Relaxed structures from a DFT study of Sn on Mo's site at the 1/2⟨111⟩ screw dislocation in Mo (Im-3m)

They can include metastable forms and reference structures, such as a clean host or a free molecule. Learned potentials proposed many of the starting structures, and made any amorphous part.

The defect in the dipole's cell (Mo692Sn), relaxed in PBEsol with the first 510 atoms held:
693
Lattice="26.8772 -24.396 1.3538 26.8772 24.396 -1.3538 0 0 8.1315" pbc="T T T"
Mo 27.551 21.079 -1.038
Mo 14.741 12.197 -0.55
Mo 18.612 9.994 -0.378
Mo 18.611 14.401 -0.379
Mo 18.619 5.584 -0.28
Mo 22.465 7.778 -0.258
Mo 26.304 9.98 -0.275
Mo 22.466 12.197 -0.3
Mo 26.304 14.414 -0.275
Mo 22.464 16.616 -0.258
Mo 30.125 16.645 -0.294
Mo 30.104 3.303 -0.164
Mo 26.291 5.543 -0.197
Mo 26.291 18.851 -0.195
Mo 30.104 21.093 -0.162
Mo 18.591 1.157 -0.052
Mo 9.552 3.385 -0.087
Mo 22.445 3.35 -0.132
Mo 26.25 1.105 -0.048
Mo 26.25 23.29 -0.046
Mo 9.573 7.785 0.066
Mo 33.864 -3.379 0.217
Mo 18.54 -3.298 0.217
Mo 37.721 -1.165 0.218
Mo 14.756 -1.093 0.219
Mo 46.767 -3.369 0.291
Mo 13.46 5.582 0.335
Mo 13.452 9.99 0.295
Mo 42.921 -1.168 0.367
Mo 4.481 -1.073 0.375
Mo 50.574 -1.123 0.409
Mo 46.715 1.072 0.525
Mo 8.275 1.167 0.533
Mo 17.328 7.789 0.514
Mo 17.321 12.197 0.467
Mo 37.745 -9.991 0.606
Mo 37.737 -5.582 0.565
Mo 4.43 3.369 0.609
Mo 21.183 9.991 0.593
Mo 25.027 12.197 0.622
Mo 21.183 14.403 0.593
Mo 28.854 14.42 0.602
Mo 13.476 1.164 0.683
Mo 17.332 3.379 0.684
Mo 28.844 5.531 0.683
Mo 21.181 5.573 0.682
Mo 25.023 7.767 0.661
Mo 25.022 16.627 0.661
Mo 21.18 18.821 0.681
Mo 28.843 18.864 0.685
Mo 41.624 -7.786 0.834
Mo 10.882 -3.336 0.824
Mo 28.804 1.088 0.845
Mo 24.998 3.333 0.777
Mo 8.274 5.585 0.841
Mo 24.997 21.062 0.779
Mo 24.946 -1.106 0.948
Mo 21.143 1.14 0.86
Mo 28.752 -3.35 1.032
Mo 41.644 -3.385 0.987
Mo 32.605 -1.158 0.952
Mo 17.288 -1.068 1.019
Mo 24.905 -18.852 1.096
Mo 45.495 -5.585 1.072
Mo 24.905 -5.544 1.097
Mo 21.092 -3.304 1.065
Mo 12.16 3.405 1.129
Mo 12.16 7.783 1.13
Mo 32.578 -18.811 1.182
Mo 28.732 -16.617 1.158
Mo 24.893 -14.415 1.175
Mo 28.731 -12.198 1.2
Mo 24.893 -9.98 1.175
Mo 21.071 -7.75 1.196
Mo 28.732 -7.779 1.159
Mo 32.578 -5.584 1.18
Mo 49.321 -3.351 1.222
Mo 7.031 -1.067 1.238
Mo 32.585 -14.402 1.279
Mo 32.585 -9.994 1.279
Mo 36.428 -3.385 1.264
Mo 45.468 -1.158 1.301
Mo 16.033 9.992 1.327
Mo 16.033 14.403 1.326
Mo 36.455 -12.198 1.45
Mo 36.449 -7.785 1.418
Mo 13.438 -3.337 1.432
Mo 3.176 1.141 1.397
Mo 49.269 1.088 1.41
Mo 16.046 5.584 1.418
Mo 19.9 7.787 1.502
Mo 23.747 9.985 1.53
Mo 19.897 12.197 1.456
Mo 27.58 12.197 1.513
Mo 23.747 14.409 1.53
Mo 19.899 16.607 1.502
Mo 31.394 18.871 1.538
Mo 40.328 -9.991 1.648
Mo 10.846 1.166 1.581
Mo 6.988 3.379 1.576
Mo 19.891 3.368 1.649
Mo 23.737 5.558 1.61
Mo 27.576 7.757 1.552
Mo 27.576 16.637 1.553
Mo 23.736 18.836 1.611
Mo 40.336 -5.583 1.687
Mo 31.358 1.073 1.729
Mo 16.045 1.166 1.726
Mo 27.551 3.316 1.671
Mo 27.551 21.079 1.672
Mo 27.5 -23.273 1.845
Mo 27.5 -1.123 1.845
Mo 23.697 1.122 1.766
Mo 23.645 -21.079 1.938
Mo 44.204 -7.79 1.866
Mo 23.645 -3.317 1.94
Mo 35.151 -1.167 1.885
Mo 19.838 -1.074 1.882
Mo 10.861 5.582 1.923
Mo 27.46 -18.837 2
Mo 27.46 -5.559 2.001
Mo 31.305 -3.369 1.962
Mo 44.208 -3.379 2.035
Mo 5.78 -3.297 2.04
Mo 40.35 -1.167 2.029
Mo 9.564 -1.092 2.039
Mo 23.621 -16.638 2.058
Mo 31.297 -16.608 2.109
Mo 27.449 -14.409 2.081
Mo 23.616 -12.198 2.098
Mo 27.449 -9.986 2.081
Mo 23.62 -7.758 2.059
Mo 31.297 -7.788 2.109
Mo 19.802 -5.525 2.075
Mo 15.989 -3.308 2.129
Mo 31.3 -12.198 2.155
Mo 35.15 -5.585 2.193
Mo 1.927 -1.089 2.201
Mo 48.02 -1.142 2.214
Mo 14.747 7.785 2.193
Mo 14.741 12.197 2.161
Mo 35.164 -14.403 2.285
Mo 35.163 -9.993 2.284
Mo 51.823 1.105 2.303
Mo 5.729 1.157 2.31
Mo 14.768 3.384 2.347
Mo 18.612 9.994 2.332
Mo 18.611 14.401 2.332
Mo 47.969 3.303 2.419
Mo 18.619 5.584 2.431
Mo 26.304 9.98 2.436
Mo 22.466 12.197 2.411
Mo 26.304 14.414 2.436
Mo 30.125 16.645 2.417
Mo 39.037 -12.198 2.483
Mo 39.036 -7.784 2.481
Mo 39.037 -3.406 2.482
Mo 12.159 -1.109 2.486
Mo 30.104 3.303 2.546
Mo 26.291 5.543 2.514
Mo 22.465 7.778 2.452
Mo 22.464 16.616 2.452
Mo 26.291 18.851 2.515
Mo 30.104 21.093 2.549
Mo 9.552 3.385 2.624
Mo 22.445 3.35 2.579
Mo 26.25 1.105 2.663
Mo 18.591 1.157 2.659
Mo 26.25 23.29 2.665
Mo 26.199 -21.062 2.832
Mo 42.922 -5.586 2.769
Mo 8.331 -3.307 2.838
Mo 26.198 -3.333 2.834
Mo 22.392 -1.089 2.766
Mo 30.053 -1.141 2.751
Mo 9.573 7.785 2.777
Mo 22.353 -18.865 2.926
Mo 30.016 -18.822 2.929
Mo 26.174 -16.628 2.949
Mo 26.174 -7.768 2.95
Mo 30.016 -5.574 2.929
Mo 22.352 -5.531 2.928
Mo 33.864 -3.379 2.928
Mo 18.54 -3.298 2.928
Mo 37.721 -1.165 2.929
Mo 14.756 -1.093 2.93
Mo 30.013 -14.404 3.018
Mo 26.17 -12.198 2.989
Mo 22.342 -9.975 3.01
Mo 30.013 -9.992 3.018
Mo 46.767 -3.369 3.001
Mo 13.46 5.582 3.046
Mo 13.452 9.99 3.005
Mo 33.869 -16.606 3.099
Mo 33.875 -12.198 3.144
Mo 33.869 -7.79 3.097
Mo 42.921 -1.168 3.078
Mo 4.481 -1.073 3.086
Mo 50.574 -1.123 3.12
Mo 46.715 1.072 3.236
Mo 8.275 1.167 3.243
Mo 17.328 7.789 3.224
Mo 17.321 12.197 3.178
Mo 37.745 -14.406 3.317
Mo 37.745 -9.991 3.316
Mo 37.737 -5.582 3.276
Mo 4.43 3.369 3.32
Mo 21.183 9.991 3.303
Mo 25.027 12.197 3.332
Mo 21.183 14.403 3.303
Mo 28.854 14.42 3.313
Mo 13.476 1.164 3.394
Mo 17.332 3.379 3.394
Mo 28.844 5.531 3.393
Mo 21.181 5.573 3.393
Mo 25.023 7.767 3.371
Mo 25.022 16.627 3.372
Mo 21.18 18.821 3.392
Mo 28.844 18.864 3.396
Mo 41.624 -7.786 3.545
Mo 10.882 -3.336 3.535
Mo 24.998 3.333 3.488
Mo 24.997 21.062 3.489
Mo 21.143 1.14 3.571
Mo 28.804 1.088 3.556
Mo 8.274 5.585 3.552
Mo 28.753 -21.045 3.743
Mo 28.752 -3.35 3.743
Mo 41.644 -3.385 3.697
Mo 32.605 -1.158 3.663
Mo 17.288 -1.068 3.73
Mo 24.946 -1.106 3.658
Mo 24.905 -18.852 3.806
Mo 45.495 -5.585 3.782
Mo 24.905 -5.544 3.808
Mo 21.092 -3.304 3.775
Mo 12.16 3.405 3.839
Mo 12.16 7.783 3.84
Mo 32.578 -18.811 3.893
Mo 28.732 -16.617 3.869
Mo 24.893 -14.415 3.885
Mo 28.731 -12.198 3.911
Mo 24.893 -9.98 3.886
Mo 21.071 -7.75 3.906
Mo 28.732 -7.779 3.869
Mo 32.578 -5.584 3.891
Mo 49.321 -3.351 3.932
Mo 7.031 -1.067 3.949
Mo 32.585 -14.402 3.989
Mo 32.585 -9.994 3.989
Mo 36.429 -3.385 3.975
Mo 45.468 -1.158 4.011
Mo 16.033 9.992 4.037
Mo 16.033 14.403 4.036
Mo 36.449 -7.785 4.129
Mo 13.438 -3.337 4.143
Mo 3.176 1.141 4.108
Mo 49.269 1.088 4.12
Mo 16.046 5.584 4.129
Mo 36.455 -12.198 4.161
Mo 19.9 7.787 4.213
Mo 23.747 9.985 4.24
Mo 19.897 12.197 4.166
Mo 27.58 12.197 4.223
Mo 23.747 14.409 4.24
Mo 19.899 16.607 4.212
Mo 31.394 18.871 4.248
Mo 10.846 1.166 4.292
Mo 6.988 3.379 4.286
Mo 23.737 5.558 4.321
Mo 27.576 7.757 4.262
Mo 27.576 16.637 4.264
Mo 23.736 18.836 4.321
Mo 40.328 -9.991 4.359
Mo 40.336 -5.583 4.398
Mo 31.358 1.073 4.439
Mo 16.045 1.166 4.437
Mo 27.551 3.316 4.381
Mo 19.891 3.368 4.359
Mo 27.551 21.079 4.383
Mo 23.697 1.122 4.476
Mo 27.5 -23.273 4.556
Mo 23.645 -21.079 4.649
Mo 44.204 -7.79 4.576
Mo 35.151 -1.167 4.596
Mo 19.838 -1.074 4.593
Mo 27.5 -1.123 4.556
Mo 10.861 5.582 4.634
Mo 27.46 -18.837 4.71
Mo 27.46 -5.559 4.711
Mo 31.305 -3.369 4.673
Mo 44.209 -3.379 4.746
Mo 23.645 -3.317 4.651
Mo 40.351 -1.167 4.739
Mo 9.564 -1.092 4.749
Mo 23.621 -16.638 4.768
Mo 31.297 -16.608 4.82
Mo 27.449 -14.409 4.792
Mo 23.616 -12.198 4.809
Mo 27.449 -9.986 4.792
Mo 23.62 -7.758 4.77
Mo 31.297 -7.788 4.819
Mo 19.802 -5.525 4.785
Mo 5.78 -3.298 4.751
Mo 15.989 -3.308 4.839
Mo 31.3 -12.198 4.865
Mo 35.15 -5.585 4.903
Mo 1.927 -1.089 4.911
Mo 48.02 -1.142 4.924
Mo 14.747 7.785 4.903
Mo 14.741 12.197 4.871
Mo 35.164 -14.403 4.996
Mo 35.163 -9.993 4.995
Mo 51.823 1.105 5.013
Mo 5.729 1.157 5.021
Mo 18.612 9.994 5.043
Mo 18.611 14.401 5.042
Mo 47.969 3.303 5.129
Mo 14.768 3.384 5.058
Mo 18.619 5.584 5.141
Mo 26.304 9.98 5.146
Mo 22.466 12.197 5.121
Mo 26.304 14.414 5.146
Mo 30.125 16.645 5.127
Mo 39.037 -12.198 5.193
Mo 39.036 -7.784 5.192
Mo 39.037 -3.406 5.193
Mo 12.159 -1.109 5.196
Mo 26.291 5.543 5.224
Mo 22.465 7.778 5.163
Mo 22.464 16.616 5.163
Mo 26.291 18.851 5.226
Mo 30.104 3.303 5.257
Mo 9.552 3.385 5.334
Mo 22.445 3.35 5.289
Mo 30.104 21.093 5.259
Mo 26.25 1.105 5.373
Mo 18.591 1.157 5.369
Mo 26.25 23.29 5.375
Mo 26.199 -21.062 5.543
Mo 42.922 -5.586 5.48
Mo 8.331 -3.307 5.549
Mo 26.198 -3.333 5.544
Mo 22.392 -1.089 5.476
Mo 30.053 -1.141 5.462
Mo 9.573 7.785 5.487
Mo 22.353 -18.865 5.636
Mo 30.016 -18.822 5.64
Mo 30.016 -5.574 5.639
Mo 22.352 -5.531 5.639
Mo 33.864 -3.379 5.638
Mo 18.54 -3.298 5.638
Mo 37.721 -1.164 5.639
Mo 14.756 -1.093 5.64
Mo 26.174 -16.628 5.66
Mo 30.013 -14.404 5.729
Mo 26.17 -12.198 5.7
Mo 22.342 -9.975 5.72
Mo 30.013 -9.992 5.729
Mo 26.174 -7.768 5.661
Mo 46.767 -3.369 5.712
Mo 13.452 9.99 5.716
Mo 33.869 -16.606 5.809
Mo 33.869 -7.79 5.808
Mo 42.921 -1.168 5.788
Mo 4.481 -1.073 5.796
Mo 50.574 -1.123 5.83
Mo 13.46 5.582 5.756
Mo 33.875 -12.198 5.854
Mo 46.715 1.072 5.946
Mo 17.328 7.789 5.935
Mo 17.321 12.197 5.888
Mo 37.745 -14.406 6.027
Mo 37.745 -9.991 6.027
Mo 37.737 -5.582 5.986
Mo 8.275 1.167 5.954
Mo 4.43 3.369 6.03
Mo 21.183 9.991 6.014
Mo 25.027 12.197 6.043
Mo 21.183 14.403 6.014
Mo 28.854 14.42 6.024
Mo 13.476 1.164 6.105
Mo 17.332 3.379 6.105
Mo 28.844 5.531 6.104
Mo 21.181 5.573 6.103
Mo 25.023 7.767 6.082
Mo 25.022 16.627 6.083
Mo 21.18 18.821 6.103
Mo 28.844 18.864 6.107
Mo 10.882 -3.336 6.245
Mo 24.998 3.333 6.198
Mo 24.997 21.062 6.2
Mo 41.624 -7.786 6.255
Mo 21.143 1.14 6.281
Mo 28.804 1.088 6.266
Mo 8.274 5.585 6.262
Mo 41.644 -3.385 6.408
Mo 32.605 -1.158 6.374
Mo 17.288 -1.068 6.44
Mo 24.946 -1.106 6.369
Mo 28.753 -21.045 6.454
Mo 24.905 -18.852 6.517
Mo 45.495 -5.585 6.493
Mo 24.905 -5.544 6.518
Mo 28.752 -3.35 6.453
Mo 21.092 -3.304 6.486
Mo 32.578 -18.811 6.603
Mo 28.732 -16.617 6.579
Mo 24.893 -14.415 6.596
Mo 28.731 -12.198 6.621
Mo 24.893 -9.98 6.596
Mo 21.071 -7.75 6.617
Mo 28.732 -7.779 6.58
Mo 32.578 -5.584 6.601
Mo 49.321 -3.351 6.643
Mo 12.16 3.405 6.55
Mo 12.16 7.783 6.551
Mo 32.585 -14.402 6.7
Mo 32.585 -9.994 6.7
Mo 36.428 -3.385 6.685
Mo 45.468 -1.158 6.722
Mo 7.031 -1.067 6.659
Mo 16.033 9.992 6.748
Mo 16.033 14.403 6.747
Mo 36.449 -7.785 6.839
Mo 3.176 1.141 6.819
Mo 49.269 1.088 6.83
Mo 16.046 5.584 6.839
Mo 36.455 -12.198 6.871
Mo 13.438 -3.337 6.854
Mo 19.9 7.787 6.924
Mo 19.897 12.197 6.877
Mo 27.58 12.197 6.934
Mo 19.899 16.607 6.923
Mo 10.846 1.166 7.003
Mo 6.988 3.379 6.997
Mo 23.737 5.558 7.032
Mo 27.576 7.757 6.973
Mo 23.747 9.985 6.951
Mo 23.747 14.409 6.951
Mo 27.576 16.637 6.974
Mo 23.736 18.836 7.032
Mo 31.394 18.871 6.959
Mo 40.328 -9.991 7.069
Mo 40.336 -5.583 7.108
Mo 31.358 1.073 7.149
Mo 16.045 1.166 7.148
Mo 27.551 3.316 7.092
Mo 19.891 3.368 7.07
Mo 23.697 1.122 7.187
Mo 27.5 -23.273 7.266
Mo 44.204 -7.79 7.287
Mo 35.152 -1.167 7.306
Mo 19.838 -1.074 7.304
Mo 27.5 -1.123 7.266
Mo 10.861 5.582 7.345
Mo 23.645 -21.079 7.359
Mo 27.46 -18.837 7.421
Mo 27.46 -5.559 7.421
Mo 31.305 -3.369 7.383
Mo 23.645 -3.317 7.361
Mo 40.351 -1.167 7.449
Mo 23.621 -16.638 7.479
Mo 31.297 -16.608 7.53
Mo 27.449 -14.409 7.502
Mo 23.616 -12.198 7.519
Mo 27.449 -9.986 7.502
Mo 23.62 -7.758 7.48
Mo 31.297 -7.788 7.529
Mo 19.802 -5.525 7.496
Mo 44.209 -3.379 7.457
Mo 5.78 -3.297 7.462
Mo 15.989 -3.308 7.55
Mo 9.564 -1.092 7.46
Mo 31.3 -12.198 7.575
Mo 35.15 -5.585 7.614
Mo 1.927 -1.089 7.622
Mo 48.02 -1.142 7.634
Mo 14.747 7.785 7.614
Mo 35.164 -14.403 7.705
Mo 35.163 -9.993 7.705
Mo 51.823 1.105 7.724
Mo 5.729 1.157 7.732
Mo 47.969 3.303 7.84
Mo 14.768 3.384 7.769
Mo 39.037 -12.198 7.903
Mo 39.036 -7.784 7.902
Mo 39.037 -3.406 7.904
Mo 12.159 -1.109 7.907
Mo 42.922 -5.586 8.191
Mo 22.392 -1.089 8.187
Mo 30.053 -1.141 8.172
Mo 26.199 -21.062 8.253
Mo 22.353 -18.865 8.346
Mo 30.016 -5.574 8.349
Mo 22.352 -5.531 8.349
Mo 8.33 -3.307 8.26
Mo 26.198 -3.333 8.254
Mo 30.016 -18.822 8.35
Mo 26.174 -16.628 8.37
Mo 30.013 -14.404 8.439
Mo 26.17 -12.198 8.41
Mo 22.342 -9.975 8.43
Mo 30.013 -9.992 8.439
Mo 26.174 -7.768 8.371
Mo 33.869 -16.606 8.519
Mo 33.869 -7.79 8.518
Mo 33.875 -12.198 8.564
Mo 37.745 -14.406 8.737
Mo 28.753 -21.045 9.164
Mo 37.718 12.244 -0.581
Mo 33.925 9.976 -0.432
Mo 33.941 14.422 -0.44
Mo 30.122 7.749 -0.293
Mo 30.125 12.198 -0.335
Mo 44.132 5.524 -0.098
Mo 40.316 3.334 0.076
Mo 40.299 7.787 0.135
Mo 40.3 12.18 0.15
Mo 36.484 5.538 0.415
Mo 36.474 9.981 0.366
Mo 36.484 14.42 0.355
Mo 14.707 -5.544 0.491
Mo 32.665 7.748 0.543
Mo 32.665 12.199 0.501
Mo 32.671 16.648 0.54
Mo 28.852 9.975 0.604
Mo 36.44 1.088 0.685
Mo 32.656 3.295 0.685
Mo 46.681 5.524 0.718
Mo 10.886 -7.77 0.75
Mo 42.867 3.304 0.771
Mo 42.862 7.75 0.916
Mo 7.064 -5.525 0.997
Mo 39.036 1.108 1.127
Mo 39.037 5.547 1.131
Mo 21.076 -16.647 1.192
Mo 21.073 -12.196 1.235
Mo 39.021 9.986 1.192
Mo 17.273 -14.42 1.339
Mo 17.254 -9.975 1.343
Mo 17.253 -5.528 1.258
Mo 35.201 12.202 1.317
Mo 35.215 16.643 1.341
Mo 35.201 7.752 1.351
Mo 13.433 -7.77 1.506
Mo 35.206 3.302 1.489
Mo 31.394 5.522 1.539
Mo 31.393 9.973 1.452
Mo 31.399 14.423 1.452
Mo 41.633 1.087 1.567
Mo 45.419 3.294 1.567
Mo 9.612 -5.542 1.764
Mo 41.579 5.55 1.838
Mo 41.602 9.98 1.901
Mo 37.751 7.758 2.123
Mo 37.751 12.209 2.108
Mo 19.809 -14.423 2.162
Mo 19.797 -9.973 2.162
Mo 37.757 3.336 2.178
Mo 15.987 -12.192 2.304
Mo 15.98 -7.757 2.275
Mo 33.944 9.976 2.271
Mo 33.945 14.422 2.268
Mo 44.165 1.066 2.372
Mo 33.944 5.524 2.353
Mo 30.121 7.747 2.416
Mo 30.123 12.2 2.374
Mo 12.16 -9.98 2.486
Mo 12.159 -5.556 2.484
Mo 33.908 1.066 2.593
Mo 44.13 5.524 2.613
Mo 40.317 3.335 2.787
Mo 40.323 7.757 2.845
Mo 22.344 -14.42 3.006
Mo 18.53 -16.647 3.066
Mo 18.529 -12.198 3.11
Mo 18.527 -7.748 3.071
Mo 36.495 5.55 3.129
Mo 36.471 9.982 3.068
Mo 36.493 14.407 3.07
Mo 14.706 -5.541 3.2
Mo 32.667 12.197 3.212
Mo 14.703 -9.989 3.253
Mo 32.667 7.749 3.254
Mo 28.853 9.975 3.315
Mo 32.669 16.648 3.252
Mo 36.441 1.088 3.398
Mo 32.654 3.295 3.397
Mo 46.681 5.523 3.426
Mo 10.885 -7.77 3.458
Mo 42.868 3.302 3.477
Mo 42.872 7.752 3.617
Mo 7.067 -5.528 3.707
Mo 39.039 1.108 3.833
Mo 39.036 5.548 3.836
Mo 39.054 9.985 3.778
Mo 21.076 -16.649 3.904
Mo 21.074 -12.195 3.948
Mo 17.253 -5.528 3.97
Mo 35.21 12.204 4.018
Mo 35.217 16.639 4.048
Mo 17.253 -14.42 4.051
Mo 17.252 -9.974 4.055
Mo 35.212 7.751 4.052
Mo 13.445 -12.187 4.215
Mo 13.435 -7.771 4.218
Mo 35.207 3.305 4.194
Mo 31.393 5.523 4.248
Mo 31.387 9.973 4.159
Mo 31.399 14.423 4.161
Mo 41.634 1.088 4.279
Mo 45.418 3.295 4.279
Mo 9.614 -5.54 4.476
Mo 41.589 5.537 4.552
Mo 41.6 9.981 4.603
Mo 37.776 7.788 4.833
Mo 37.773 12.18 4.819
Mo 19.803 -14.423 4.869
Mo 19.797 -9.972 4.871
Mo 37.759 3.334 4.889
Mo 15.996 -12.194 5.006
Mo 15.982 -7.753 4.982
Mo 33.924 9.976 4.982
Mo 33.942 14.422 4.98
Mo 44.167 1.064 5.081
Mo 33.942 5.524 5.064
Mo 30.121 7.749 5.128
Mo 30.123 12.199 5.087
Mo 12.159 -9.98 5.19
Mo 12.161 -5.556 5.192
Mo 33.908 1.066 5.305
Mo 44.134 5.524 5.321
Mo 40.316 3.335 5.495
Mo 40.357 7.723 5.532
Mo 22.345 -14.42 5.717
Mo 18.532 -16.648 5.777
Mo 18.531 -12.196 5.821
Mo 18.525 -7.749 5.783
Mo 36.486 5.537 5.831
Mo 36.409 9.981 5.767
Mo 36.486 14.419 5.77
Mo 14.707 -5.543 5.913
Mo 32.666 12.198 5.919
Mo 14.713 -9.976 5.968
Mo 32.666 7.749 5.961
Mo 28.849 9.975 6.025
Mo 32.671 16.647 5.961
Mo 36.44 1.09 6.107
Mo 32.656 3.295 6.106
Mo 46.682 5.523 6.138
Mo 10.886 -7.769 6.17
Mo 42.866 3.307 6.191
Mo 42.877 7.75 6.333
Mo 7.067 -5.528 6.419
Mo 39.038 1.107 6.545
Mo 39.037 5.544 6.549
Mo 21.075 -16.646 6.613
Sn 39.037 9.98 6.551
Mo 21.072 -12.197 6.656
Mo 17.255 -5.525 6.679
Mo 35.196 12.205 6.733
Mo 17.272 -14.42 6.754
Mo 17.255 -9.974 6.763
Mo 35.196 7.75 6.766
Mo 35.218 16.637 6.759
Mo 13.478 -12.152 6.904
Mo 13.433 -7.771 6.926
Mo 35.208 3.307 6.906
Mo 31.394 9.973 6.872
Mo 31.399 14.424 6.872
Mo 41.634 1.089 6.989
Mo 45.418 3.295 6.99
Mo 31.392 5.523 6.959
Mo 9.613 -5.543 7.186
Mo 41.587 5.537 7.268
Mo 41.666 9.981 7.333
Mo 19.802 -14.423 7.581
Mo 19.799 -9.972 7.582
Mo 37.758 3.335 7.602
Mo 37.718 7.723 7.568
Mo 16.001 -12.191 7.721
Mo 15.979 -7.759 7.696
Mo 44.165 1.066 7.791
Mo 33.94 5.524 7.777
Mo 12.159 -9.978 7.904
Mo 12.16 -5.555 7.904
Mo 33.907 1.063 8.015
Mo 22.348 -14.42 8.427
Mo 18.531 -16.647 8.49
Mo 18.531 -12.198 8.534
Mo 18.525 -7.749 8.493
Mo 14.711 -9.977 8.684
